Relaxed crystal structures

Ca3GdTe4 (Pmmm), relaxed in r2SCAN:
{"group": "Pmmm", "cell": {"a": 4.46, "b": 6.317, "c": 8.986}, "sites": [["Ca", "1a", 0, 0, 0], ["Ca", "2t", 0.5, 0.5, 0.2491], ["Gd", "1c", 0, 0, 0.5], ["Te", "1e", 0, 0.5, 0], ["Te", "1g", 0, 0.5, 0.5], ["Te", "2s", 0.5, 0, 0.2524]]}

Ca3GdTe4 (R-3m), relaxed in r2SCAN:
{"group": "R-3m", "cell": {"a": 4.464, "c": 44.086}, "sites": [["Gd", "3a", 0, 0, 0], ["Ca", "3b", 0, 0, 0.5], ["Ca", "6c", 0, 0, 0.2503], ["Te", "6c", 0, 0, 0.1246], ["Te", "6c", 0, 0, 0.3744]]}
